Relaxed crystal structures

RbAl9Ti2O18 (P-3m1), relaxed in r2SCAN:
{"group": "P-3m1", "cell": {"a": 5.63, "c": 13.15}, "sites": [["Rb", "1b", 0, 0, 0.5], ["Al", "1a", 0, 0, 0], ["Al", "2d", "1/3", "2/3", 0.0447], ["Al", "6i", 0.8324, 0.1676, 0.1822], ["Ti", "2d", "1/3", "2/3", 0.3132], ["O", "6i", 0.1565, 0.8435, 0.0857], ["O", "6i", 0.506, 0.494, 0.2486], ["O", "2d", "2/3", "1/3", 0.0929], ["O", "2c", 0, 0, 0.2432], ["O", "2d", "1/3", "2/3", 0.4395]]}

RbLiAl8V2O18 (P-3m1), relaxed in r2SCAN:
{"group": "P-3m1", "cell": {"a": 5.604, "c": 12.387}, "sites": [["Rb", "1b", 0, 0, 0.5], ["Li", "1a", 0, 0, 0], ["Al", "2d", "1/3", "2/3", 0.0471], ["Al", "6i", 0.8377, 0.1623, 0.1835], ["V", "2d", "1/3", "2/3", 0.3173], ["O", "6i", 0.1634, 0.8366, 0.0978], ["O", "6i", 0.5047, 0.4953, 0.269], ["O", "2d", "2/3", "1/3", 0.1022], ["O", "2c", 0, 0, 0.2587], ["O", "2d", "1/3", "2/3", 0.447]]}

RbBe2Al7V2O18 (R-3m), relaxed in r2SCAN:
{"group": "R-3m", "cell": {"a": 5.543, "c": 37.009}, "sites": [["Rb", "3b", 0, 0, 0.5], ["Al", "3a", 0, 0, 0], ["Be", "6c", 0, 0, 0.3407], ["Al", "18h", 0.4972, 0.5028, 0.0599], ["V", "6c", 0, 0, 0.1052], ["O", "18h", 0.178, 0.822, 0.0283], ["O", "18h", 0.8298, 0.1702, 0.0883], ["O", "6c", 0, 0, 0.2981], ["O", "6c", 0, 0, 0.4183], ["O", "6c", 0, 0, 0.1487]]}

RbBe2Al7V2O18 (R-3m), relaxed in r2SCAN:
{"group": "R-3m", "cell": {"a": 5.542, "c": 36.231}, "sites": [["Rb", "3b", 0, 0, 0.5], ["Al", "3a", 0, 0, 0], ["Be", "6c", 0, 0, 0.3259], ["Al", "18h", 0.5033, 0.4967, 0.0612], ["V", "6c", 0, 0, 0.1078], ["O", "18h", 0.8224, 0.1776, 0.0288], ["O", "18h", 0.171, 0.829, 0.0907], ["O", "6c", 0, 0, 0.3695], ["O", "6c", 0, 0, 0.2471], ["O", "6c", 0, 0, 0.1522]]}

RbBe2ScAl6V2O18 (R-3m), relaxed in r2SCAN:
{"group": "R-3m", "cell": {"a": 5.632, "c": 36.261}, "sites": [["Rb", "3b", 0, 0, 0.5], ["Sc", "3a", 0, 0, 0], ["Be", "6c", 0, 0, 0.3253], ["Al", "18h", 0.5045, 0.4955, 0.0624], ["V", "6c", 0, 0, 0.1076], ["O", "18h", 0.8156, 0.1844, 0.0305], ["O", "18h", 0.17, 0.83, 0.0909], ["O", "6c", 0, 0, 0.3699], ["O", "6c", 0, 0, 0.2452], ["O", "6c", 0, 0, 0.1518]]}

CsBe2ScAl6V2O18 (R-3m), relaxed in r2SCAN:
{"group": "R-3m", "cell": {"a": 5.637, "c": 37.538}, "sites": [["Cs", "3b", 0, 0, 0.5], ["Sc", "3a", 0, 0, 0], ["Be", "6c", 0, 0, 0.3256], ["Al", "18h", 0.5045, 0.4955, 0.0602], ["V", "6c", 0, 0, 0.1037], ["O", "18h", 0.8155, 0.1845, 0.0294], ["O", "18h", 0.1696, 0.8304, 0.0876], ["O", "6c", 0, 0, 0.3686], ["O", "6c", 0, 0, 0.2481], ["O", "6c", 0, 0, 0.1465]]}

CsMgBeAl7V2O18 (R3m), relaxed in r2SCAN:
{"group": "R3m", "cell": {"a": 5.613, "c": 38.211}, "sites": [["Cs", "3a", 0, 0, 0.8306], ["Al", "3a", 0, 0, 0.002], ["Be", "3a", 0, 0, 0.339], ["Mg", "3a", 0, 0, 0.652], ["Al", "9b", 0.4971, 0.5029, 0.0583], ["Al", "9b", 0.1614, 0.8386, 0.939], ["V", "3a", 0, 0, 0.1022], ["V", "3a", 0, 0, 0.5623], ["O", "9b", 0.1787, 0.8213, 0.027], ["O", "9b", 0.8514, 0.1486, 0.9687], ["O", "9b", 0.831, 0.169, 0.086], ["O", "9b", 0.4981, 0.5019, 0.9122], ["O", "3a", 0, 0, 0.7027], ["O", "3a", 0, 0, 0.2971], ["O", "3a", 0, 0, 0.4148], ["O", "3a", 0, 0, 0.9134], ["O", "3a", 0, 0, 0.1443], ["O", "3a", 0, 0, 0.5201]]}

CsBe2Al7V2O18 (R-3m), relaxed in r2SCAN:
{"group": "R-3m", "cell": {"a": 5.518, "c": 37.905}, "sites": [["Cs", "3b", 0, 0, 0.5], ["Al", "3a", 0, 0, 0], ["Be", "6c", 0, 0, 0.3195], ["Al", "18h", 0.1652, 0.8348, 0.0588], ["V", "6c", 0, 0, 0.2296], ["O", "18h", 0.8374, 0.1626, 0.0292], ["O", "18h", 0.4948, 0.5052, 0.0874], ["O", "6c", 0, 0, 0.3661], ["O", "6c", 0, 0, 0.0825], ["O", "6c", 0, 0, 0.1872]]}

CsBe2ScAl6V2O18 (R-3m), relaxed in r2SCAN:
{"group": "R-3m", "cell": {"a": 5.544, "c": 39.904}, "sites": [["Cs", "3b", 0, 0, 0.5], ["Sc", "3a", 0, 0, 0], ["Be", "6c", 0, 0, 0.304], ["Al", "18h", 0.1669, 0.8331, 0.0635], ["V", "6c", 0, 0, 0.2254], ["O", "18h", 0.8324, 0.1676, 0.0347], ["O", "18h", 0.4975, 0.5025, 0.0916], ["O", "6c", 0, 0, 0.3753], ["O", "6c", 0, 0, 0.0845], ["O", "6c", 0, 0, 0.1849]]}

CsBe2ScAl6V2O18 (R-3m), relaxed in r2SCAN:
{"group": "R-3m", "cell": {"a": 5.637, "c": 38.349}, "sites": [["Cs", "3b", 0, 0, 0.5], ["Sc", "3a", 0, 0, 0], ["Be", "6c", 0, 0, 0.341], ["Al", "18h", 0.496, 0.504, 0.0589], ["V", "6c", 0, 0, 0.1014], ["O", "18h", 0.1848, 0.8152, 0.0289], ["O", "18h", 0.8311, 0.1689, 0.0854], ["O", "6c", 0, 0, 0.2989], ["O", "6c", 0, 0, 0.4171], ["O", "6c", 0, 0, 0.1434]]}
